Relaxed point defects in Bi3Al5O12 (Ia-3d)

Each is one defect in a periodic cell, named by the atoms that it adds and removes. Nearby atoms may have rearranged, and its site needn't be the most stable one. Unless it was free, the lattice is the bulk crystal's, which may come from another functional.

Pb in place of one Bi atom (Al20Bi11O48Pb, atomic moments summing to 0.9 μB), loosely relaxed in r2SCAN:
80
Lattice="6.1343 6.1343 -6.1343 6.1343 6.1343 6.1343 6.1343 -6.1343 -6.1343" pbc="T T T"
O 11.864 0.581 -10.476
Al 10.753 -0.004 -9.207
O 13.535 2.525 -8.783
O 9.637 1.258 -8.634
Al 12.268 3.071 -7.665
O 8.636 3.477 -7.407
O 7.934 -0.423 -6.713
O 6.706 -4.335 -6.563
O 11.7 1.796 -6.56
O 12.836 4.335 -6.549
Al 9.2 -1.535 -6.139
Bi 9.199 1.518 -6.144
Al 9.204 4.598 -6.145
Bi 15.34 4.593 -6.129
O 6.7 1.795 -5.726
O 10.474 -0.427 -5.573
O 7.936 5.715 -5.604
O 14.07 6.547 -5.565
O 8.626 -2.648 -4.873
O 14.766 2.651 -4.865
O 9.771 3.485 -4.875
Bi 6.14 -3.062 -4.602
Al 6.131 3.059 -4.61
Bi 12.27 3.069 -4.599
O 6.553 -0.568 -4.338
O 12.682 0.57 -4.331
O 11.841 5.562 -4.334
O 9.61 7.402 -3.65
O 8.786 1.259 -3.643
O 15.766 4.871 -3.642
O 4.868 2.491 -3.493
O 7.401 3.602 -3.494
O 13.536 8.623 -3.488
Al 9.193 -3.063 -3.07
Bi 4.593 -0.002 -3.075
Al 7.67 -0.005 -3.074
Bi 10.734 0 -3.076
Al 3.071 3.066 -3.069
Al 9.194 3.057 -3.074
Pb 7.668 6.128 -3.068
Al 10.72 6.131 -3.071
Bi 13.807 6.133 -3.064
Al 15.339 9.195 -3.072
O 13.537 3.638 -2.651
O 4.868 -2.498 -2.646
O 10.996 2.5 -2.646
O 8.787 -1.265 -2.495
O 2.644 1.265 -2.501
O 9.611 4.859 -2.491
O 6.558 0.561 -1.805
O 5.729 5.549 -1.802
O 11.839 6.702 -1.809
Bi 6.132 3.066 -1.545
Al 12.27 3.068 -1.538
Bi 12.264 9.19 -1.539
O 8.628 2.642 -1.269
O 3.637 3.492 -1.274
O 9.773 8.776 -1.273
O 4.336 -0.423 -0.577
O 10.469 0.417 -0.567
O 7.938 6.555 -0.541
O 11.698 4.333 -0.428
Al 6.132 0.002 -0.003
Bi 3.066 1.527 -0.012
Al 9.2 1.53 -0.002
Bi 9.197 4.611 0.007
Al 6.144 6.133 0.003
Al 12.266 6.128 -0.007
Al 9.206 7.671 0.004
O 5.567 1.797 0.421
O 6.707 4.328 0.424
O 11.7 10.465 0.416
O 10.472 6.556 0.568
O 9.772 2.638 1.267
Al 6.134 3.061 1.534
O 8.778 4.861 2.497
O 4.861 3.631 2.642
Al 7.669 6.131 3.061
O 6.548 5.56 4.321
Al 6.14 6.128 6.122

Pb in place of one Bi atom (Al40Bi23O96Pb, charge -1), relaxed in r2SCAN:
160
Lattice="0 0 -12.2686 0 12.2686 0 12.2686 0 0" pbc="T T T"
Bi 9.211 4.6 -12.264
Bi 3.064 7.662 -12.263
Bi 9.208 10.736 -12.264
Bi 3.072 1.513 -12.214
O 5.583 1.804 -11.857
O 6.704 4.332 -11.853
O 0.57 7.926 -11.865
O 11.698 10.462 -11.844
O 1.795 11.85 -11.795
O 7.94 0.418 -11.698
O 4.337 5.712 -11.707
O 10.468 6.56 -11.697
O 9.753 2.655 -11.006
O 2.506 3.495 -11.002
O 8.626 8.78 -11.004
O 3.637 9.626 -11.008
Bi 12.263 3.012 -10.716
Al 6.133 3.071 -10.734
Al 0.002 9.182 -10.741
Bi 6.127 9.206 -10.735
O 11.76 0.606 -10.514
O 0.421 5.58 -10.465
O 6.566 6.703 -10.475
O 5.724 11.696 -10.471
O 3.576 1.313 -9.809
O 8.778 4.865 -9.772
O 2.672 7.383 -9.784
O 9.611 10.998 -9.774
O 7.396 2.496 -9.62
O 4.881 3.667 -9.618
O 10.993 8.634 -9.625
O 1.272 9.675 -9.62
Pb 1.535 0 -9.201
Al 4.603 0 -9.201
Bi 7.668 0 -9.202
Al 10.732 0 -9.202
Al 3.073 3.072 -9.205
Al 9.195 3.069 -9.2
Al 1.544 6.134 -9.202
Bi 4.61 6.134 -9.201
Al 7.672 6.134 -9.201
Bi 10.748 6.134 -9.201
Al 3.073 9.196 -9.198
Al 9.195 9.199 -9.203
O 1.272 2.593 -8.783
O 10.993 3.634 -8.779
O 4.881 8.602 -8.784
O 7.396 9.772 -8.783
O 9.612 1.27 -8.629
O 2.672 4.885 -8.619
O 8.779 7.404 -8.63
O 3.576 10.955 -8.594
O 5.724 0.571 -7.931
O 6.566 5.566 -7.928
O 0.421 6.689 -7.938
O 11.76 11.662 -7.889
Al 0.002 3.086 -7.662
Bi 6.127 3.062 -7.669
Al 6.133 9.198 -7.669
Bi 12.263 9.256 -7.687
O 3.637 2.642 -7.395
O 8.626 3.488 -7.399
O 2.506 8.774 -7.4
O 9.753 9.613 -7.397
O 10.468 5.709 -6.706
O 4.337 6.556 -6.696
O 7.94 11.85 -6.705
O 1.795 0.419 -6.608
O 11.698 1.806 -6.559
O 0.569 4.342 -6.538
O 6.704 7.936 -6.549
O 5.583 10.464 -6.546
Bi 3.072 10.755 -6.189
Al 6.141 0.001 -6.132
Al 3.065 1.539 -6.115
Bi 9.208 1.532 -6.139
Bi 3.063 4.607 -6.141
Al 9.199 4.601 -6.134
Al 0 6.143 -6.135
Al 6.138 6.134 -6.133
Al 3.071 7.674 -6.127
Bi 9.211 7.668 -6.14
Al 9.202 10.736 -6.131
Al 12.262 12.265 -6.129
O 6.71 1.802 -5.713
O 5.565 4.333 -5.714
O 11.686 7.93 -5.715
O 0.562 10.468 -5.706
O 4.343 0.423 -5.567
O 7.935 5.712 -5.557
O 1.802 6.56 -5.56
O 10.455 11.851 -5.534
O 2.498 2.663 -4.859
O 9.771 3.487 -4.869
O 3.649 8.783 -4.864
O 8.632 9.616 -4.87
Bi 0.004 3.061 -4.595
Al 6.137 3.067 -4.6
Bi 6.124 9.207 -4.602
Al 12.264 9.194 -4.607
O 0.395 0.582 -4.316
O 11.847 5.568 -4.333
O 5.716 6.701 -4.332
O 6.557 11.698 -4.336
O 8.769 1.274 -3.636
O 3.489 4.868 -3.634
O 9.62 7.4 -3.635
O 2.645 11.005 -3.622
O 4.868 2.495 -3.492
O 7.401 3.644 -3.49
O 1.265 8.627 -3.493
O 10.999 9.763 -3.489
Al 1.524 0 -3.067
Bi 4.586 0 -3.067
Al 7.664 0 -3.067
Bi 10.724 0 -3.067
Al 3.067 3.066 -3.058
Al 9.198 3.069 -3.067
Bi 1.535 6.134 -3.067
Al 4.601 6.134 -3.067
Bi 7.668 6.134 -3.067
Al 10.734 6.134 -3.067
Al 3.067 9.202 -3.076
Al 9.198 9.2 -3.067
O 10.999 2.506 -2.645
O 1.265 3.641 -2.641
O 7.401 8.625 -2.645
O 4.868 9.773 -2.643
O 2.646 1.264 -2.513
O 9.62 4.869 -2.5
O 3.489 7.4 -2.501
O 8.769 10.994 -2.499
O 6.557 0.571 -1.798
O 5.716 5.567 -1.802
O 11.847 6.7 -1.802
O 0.395 11.687 -1.819
Bi 6.124 3.062 -1.532
Al 12.264 3.074 -1.527
Bi 0.004 9.207 -1.539
Al 6.136 9.201 -1.534
O 8.632 2.652 -1.265
O 3.649 3.486 -1.271
O 9.771 8.781 -1.266
O 2.498 9.605 -1.275
O 10.455 0.417 -0.6
O 1.802 5.708 -0.574
O 7.935 6.557 -0.577
O 4.343 11.845 -0.567
O 0.562 1.801 -0.428
O 11.686 4.338 -0.419
O 5.565 7.935 -0.421
O 6.71 10.467 -0.422
Al 12.262 0.003 -0.005
Al 9.202 1.532 -0.004
Al 3.072 4.594 -0.007
Al 0 6.125 0.001
Al 6.138 6.134 -0.002
Al 9.199 7.667 0
Al 3.065 10.729 -0.019
Al 6.141 12.267 -0.002

Pb in place of one Bi atom (Al40Bi23O96Pb, charge +1), loosely relaxed in r2SCAN:
160
Lattice="0 0 -12.2686 0 12.2686 0 12.2686 0 0" pbc="T T T"
Al 6.124 0 -12.266
Al 9.2 1.535 -12.255
Al 3.064 4.603 -12.262
Bi 9.198 4.601 -12.266
Al 6.131 6.132 -12.266
Al 9.203 7.667 -12.266
Al 3.076 10.73 -12.258
O 11.699 10.477 -11.851
O 5.552 1.791 -11.839
O 6.704 4.331 -11.84
O 0.567 7.938 -11.842
O 7.929 0.417 -11.692
O 4.331 5.713 -11.688
O 10.467 6.548 -11.696
O 1.816 11.844 -11.651
O 9.784 2.639 -10.991
O 2.48 3.485 -10.999
O 8.637 8.787 -11.001
O 3.637 9.618 -10.993
Bi 0.03 3.119 -10.742
Al 6.136 3.055 -10.735
Bi 6.132 9.198 -10.734
Al 12.26 9.212 -10.739
O 0.418 5.551 -10.47
O 6.539 6.711 -10.46
O 5.688 11.701 -10.458
O 11.979 0.542 -10.412
O 8.778 4.87 -9.769
O 2.625 7.41 -9.762
O 9.647 11.012 -9.769
O 3.357 1.212 -9.742
O 7.407 2.491 -9.617
O 4.843 3.587 -9.63
O 11.009 8.625 -9.619
O 1.252 9.82 -9.626
Pb 1.533 0.001 -9.201
Al 4.573 0 -9.201
Bi 7.667 0 -9.201
Al 10.763 0 -9.201
Al 3.042 3.072 -9.19
Al 9.211 3.066 -9.201
Al 1.522 6.135 -9.2
Bi 4.585 6.135 -9.201
Al 7.659 6.135 -9.201
Bi 10.714 6.135 -9.201
Al 3.041 9.198 -9.211
Al 9.211 9.203 -9.201
O 1.252 2.451 -8.776
O 11.009 3.645 -8.782
O 4.843 8.682 -8.771
O 7.407 9.777 -8.783
O 3.357 11.058 -8.66
O 9.647 1.258 -8.633
O 2.625 4.86 -8.638
O 8.778 7.399 -8.632
O 11.979 11.727 -7.989
O 5.688 0.569 -7.943
O 6.539 5.559 -7.942
O 0.418 6.719 -7.931
Bi 6.131 3.071 -7.668
Al 12.26 3.058 -7.663
Bi 0.029 9.15 -7.659
Al 6.135 9.214 -7.667
O 3.637 2.651 -7.408
O 8.637 3.482 -7.401
O 2.48 8.785 -7.401
O 9.785 9.631 -7.41
O 1.815 0.426 -6.751
O 10.467 5.722 -6.706
O 4.331 6.557 -6.714
O 7.929 11.852 -6.709
O 11.699 1.793 -6.551
O 0.567 4.332 -6.559
O 6.704 7.938 -6.562
O 5.551 10.478 -6.561
Al 0.025 0.011 -6.129
Al 6.124 0 -6.135
Al 3.076 1.539 -6.144
Bi 9.204 1.535 -6.129
Bi 3.069 4.598 -6.122
Al 9.204 4.603 -6.135
Al 6.131 6.137 -6.135
Al 12.267 6.129 -6.13
Al 3.064 7.667 -6.139
Bi 9.198 7.668 -6.135
Bi 3.037 10.726 -6.083
Al 9.2 10.735 -6.146
O 6.699 1.801 -5.719
O 5.564 4.335 -5.712
O 11.708 7.938 -5.713
O 0.586 10.47 -5.717
O 4.326 0.419 -5.556
O 7.934 5.718 -5.571
O 1.8 6.552 -5.564
O 10.492 11.839 -5.615
O 2.499 2.642 -4.869
O 9.772 3.489 -4.866
O 3.628 8.781 -4.869
O 8.631 9.63 -4.87
Al 6.132 3.066 -4.598
Bi 12.266 3.079 -4.603
Al 0.003 9.207 -4.598
Bi 6.138 9.203 -4.599
O 0.443 0.563 -4.342
O 11.846 5.559 -4.333
O 5.715 6.712 -4.334
O 6.557 11.7 -4.332
O 2.65 11 -3.651
O 8.797 1.259 -3.642
O 3.49 4.869 -3.642
O 9.621 7.402 -3.643
O 4.868 2.496 -3.48
O 7.402 3.631 -3.484
O 1.267 8.632 -3.484
O 11.005 9.782 -3.488
Al 1.546 0.001 -3.066
Bi 4.624 0.001 -3.066
Al 7.675 0 -3.066
Bi 10.752 0.001 -3.066
Al 3.069 3.072 -3.072
Al 9.204 3.066 -3.064
Bi 1.532 6.135 -3.066
Al 4.604 6.135 -3.067
Bi 7.667 6.134 -3.066
Al 10.732 6.135 -3.067
Al 3.069 9.198 -3.06
Al 9.205 9.203 -3.069
O 4.869 9.774 -2.654
O 11.004 2.488 -2.644
O 1.267 3.636 -2.649
O 7.402 8.638 -2.65
O 2.65 1.27 -2.482
O 9.621 4.867 -2.49
O 3.49 7.4 -2.491
O 8.797 11.01 -2.491
O 6.557 0.569 -1.801
O 5.715 5.558 -1.799
O 11.845 6.71 -1.8
O 0.442 11.707 -1.791
Al 0.003 3.062 -1.535
Bi 6.137 3.066 -1.534
Al 6.132 9.203 -1.535
Bi 12.266 9.191 -1.53
O 8.631 2.639 -1.263
O 3.628 3.489 -1.264
O 9.772 8.78 -1.267
O 2.5 9.627 -1.264
O 1.8 5.718 -0.568
O 7.934 6.552 -0.563
O 4.326 11.85 -0.577
O 10.492 0.43 -0.518
O 0.587 1.8 -0.416
O 11.708 4.332 -0.42
O 5.564 7.934 -0.421
O 6.698 10.469 -0.415
Bi 3.037 1.543 -0.051
Al 12.267 6.141 -0.003
Bi 3.069 7.672 -0.01
Bi 9.204 10.735 -0.004
Al 0.026 12.258 -0.004
